Relaxed structures: P63/mmc TaS2(0001) on P-3c1 Mg4Nb2O9(0001)

7 cells of TaS2(0001) on 3 of Mg4Nb2O9(0001), with [5-4-10] along [1-100]; the film is strained by +1.2% and +1.2% in the plane and −1.2% along its normal. The learned potential PET-MAD placed the film on the substrate, for up to three pairs of terminations. DFT then relaxed up to 6 Å on each side of the interface, with the rest of the substrate held and the rest of the film rigid, and the same atoms of each slab alone.

The interface (36 Mg, 18 Nb, 81 O, 28 S and 14 Ta atoms), relaxed in r2SCAN+rVV10:
177
Lattice="0 8.899 0 -7.7067 -4.4495 0 0 0 44.8" pbc="T T F"
Mg -5.14 2.964 6.853
Mg -0.002 2.964 6.853
Mg -2.571 7.414 6.853
O -5.865 -1.524 7.202
O -3.459 0.128 7.201
O -6.092 1.386 7.199
O -0.954 1.386 7.199
O -3.296 2.925 7.202
O -6.028 4.578 7.201
O -0.89 4.578 7.201
O -3.523 5.835 7.199
O -0.728 7.375 7.202
Nb -5.139 -0.003 8.016
Nb -2.571 4.447 8.016
Nb -0.002 8.896 8.016
Mg -2.57 1.481 8.587
Mg -5.139 5.93 8.587
Mg -0.001 5.93 8.587
O -6.963 -3.145 9.514
O -4.383 -1.299 9.518
O -6.643 -0.008 9.516
O -1.505 -0.008 9.516
O -4.394 1.305 9.514
O -6.952 3.15 9.518
O -1.814 3.15 9.518
O -4.074 4.442 9.516
O -1.825 5.754 9.514
Mg -2.57 -1.484 10.381
Mg -5.139 2.966 10.381
Mg -0.001 2.966 10.381
Nb -5.138 0 11.024
Nb 0 0 11.024
Nb -2.569 4.449 11.024
O -6.107 -1.422 11.836
O -3.422 -0.128 11.836
O -5.885 1.55 11.836
O -0.747 1.55 11.836
O -3.538 3.028 11.836
O -5.991 4.321 11.836
O -0.853 4.321 11.836
O -3.316 5.999 11.836
O -0.969 7.477 11.836
Mg -5.138 -2.966 12.785
Mg -2.569 1.483 12.785
Mg 0 5.933 12.785
Mg -2.569 -1.483 13.241
Mg -5.138 2.966 13.241
Mg 0 2.966 13.241
O -6.738 -3.028 14.189
O -4.391 -1.55 14.189
O -6.853 0.128 14.189
O -1.716 0.128 14.189
O -4.169 1.422 14.189
O -6.96 2.9 14.189
O -1.822 2.9 14.189
O -4.285 4.578 14.189
O -1.6 5.871 14.189
Nb -5.138 0 14.989
Nb 0 0 14.989
Nb -2.569 4.449 14.989
Mg -5.138 -2.966 15.68
Mg -2.569 1.483 15.68
Mg 0 5.933 15.68
O -5.883 -1.291 16.497
O -3.647 0 16.497
O -5.883 1.291 16.497
O -0.746 1.291 16.497
O -3.314 3.158 16.497
O -6.216 4.449 16.497
O -1.078 4.449 16.497
O -3.314 5.741 16.497
O -0.746 7.608 16.497
Mg -2.569 -1.483 17.315
Mg -5.138 2.966 17.315
Mg 0 2.966 17.315
Nb -5.138 0 18.006
Nb 0 0 18.006
Nb -2.569 4.449 18.006
O -6.96 -2.9 18.806
O -4.169 -1.422 18.806
O -6.853 -0.128 18.806
O -1.716 -0.128 18.806
O -4.391 1.55 18.806
O -6.738 3.028 18.806
O -1.6 3.028 18.806
O -4.285 4.321 18.806
O -1.822 5.999 18.806
Mg -5.138 -2.966 19.754
Mg -2.569 1.483 19.754
Mg 0 5.933 19.754
Mg -2.569 -1.483 20.21
Mg -5.138 2.966 20.21
Mg 0 2.966 20.21
O -5.885 -1.55 21.159
O -3.422 0.128 21.159
O -6.107 1.422 21.159
O -0.969 1.422 21.159
O -3.316 2.9 21.159
O -5.991 4.578 21.159
O -0.853 4.578 21.159
O -3.538 5.871 21.159
O -0.747 7.349 21.159
Nb -5.136 0.005 21.968
Nb -7.703 4.445 21.968
Nb -2.574 4.449 21.968
Mg -5.144 -2.961 22.631
Mg -2.563 1.487 22.631
Mg -0.002 5.926 22.632
O -6.972 -3.14 23.478
O -4.376 -1.3 23.476
O -6.64 -0.017 23.478
O -1.508 -0.01 23.476
O -4.389 1.301 23.458
O -6.956 3.151 23.458
O -1.805 3.157 23.476
O -4.07 4.448 23.458
O -1.825 5.761 23.476
Mg -5.137 2.969 24.417
Mg -2.569 -1.481 24.451
Mg -0.001 2.968 24.471
Nb -5.122 -0.017 24.978
Nb -0.028 -0.004 24.978
Nb -2.561 4.479 24.979
O -5.862 1.511 25.744
O -3.513 3.073 25.744
O -6.04 4.327 25.743
O -6.065 -1.403 25.815
O -3.435 -0.087 25.785
O -0.76 1.504 25.817
O -0.888 4.351 25.812
O -3.345 5.973 25.786
O -0.927 7.467 25.786
Mg -7.663 1.478 26.328
Mg -2.594 1.525 26.33
Mg -5.163 5.9 26.327
S -4.438 -0.852 28.843
S -1.108 -0.231 28.804
S -0.017 2.934 28.818
S -6.681 1.649 28.854
S -3.34 2.265 28.854
S -5.497 4.904 28.851
S -2.203 5.436 28.867
Ta -7.39 -3.417 30.382
Ta -6.273 -0.278 30.385
Ta -2.879 0.329 30.403
Ta -5.206 2.972 30.365
Ta -1.828 3.51 30.388
Ta -3.993 6.197 30.407
Ta -0.819 6.835 30.399
S -4.447 -0.843 31.944
S -6.636 1.66 31.886
S -3.372 2.293 31.885
S -0.013 2.933 31.944
S -5.504 4.861 31.887
S -2.199 5.428 31.923
S -1.098 -0.224 31.978
S -5.89 -2.147 34.899
S -4.789 1.031 34.899
S -1.486 1.667 34.899
S -6.991 3.574 34.899
S -3.688 4.21 34.899
S -0.385 4.845 34.899
S -2.587 7.388 34.899
Ta -7.354 -3.419 36.431
Ta -6.253 -0.241 36.431
Ta -2.95 0.395 36.431
Ta -5.152 2.937 36.431
Ta -1.849 3.573 36.431
Ta -4.051 6.115 36.431
Ta -0.749 6.751 36.431
S -5.884 -2.146 37.977
S -4.783 1.032 37.977
S -1.48 1.668 37.977
S -6.985 3.575 37.977
S -3.682 4.21 37.977
S -0.379 4.846 37.977
S -2.581 7.389 37.977

The strained slab of P63/mmc TaS2(0001) alone (28 S and 14 Ta atoms), relaxed in r2SCAN+rVV10:
42
Lattice="0 8.899 0 -7.7067 -4.4495 0 0 0 22.4" pbc="T T F"
S -4.433 -0.886 6.635
S -1.13 -0.25 6.635
S -6.635 1.657 6.635
S -3.332 2.293 6.635
S -0.029 2.928 6.635
S -5.534 4.835 6.635
S -2.231 5.471 6.635
Ta -7.363 -3.414 8.18
Ta -6.262 -0.235 8.18
Ta -2.959 0.4 8.18
Ta -5.161 2.943 8.18
Ta -1.859 3.578 8.18
Ta -4.06 6.121 8.18
Ta -0.757 6.757 8.18
S -4.433 -0.884 9.715
S -1.13 -0.248 9.715
S -6.635 1.659 9.715
S -3.332 2.294 9.715
S -0.029 2.93 9.715
S -5.534 4.837 9.715
S -2.231 5.472 9.715
S -5.905 -2.143 12.684
S -4.804 1.035 12.684
S -1.502 1.671 12.684
S -7.006 3.577 12.684
S -3.704 4.213 12.684
S -0.401 4.849 12.684
S -2.603 7.391 12.684
Ta -7.37 -3.416 14.215
Ta -6.269 -0.238 14.215
Ta -2.966 0.398 14.215
Ta -5.168 2.941 14.215
Ta -1.865 3.576 14.215
Ta -4.067 6.119 14.215
Ta -0.764 6.755 14.215
S -5.899 -2.142 15.762
S -4.798 1.036 15.762
S -1.495 1.671 15.762
S -7 3.578 15.762
S -3.697 4.214 15.762
S -0.394 4.85 15.762
S -2.596 7.392 15.762
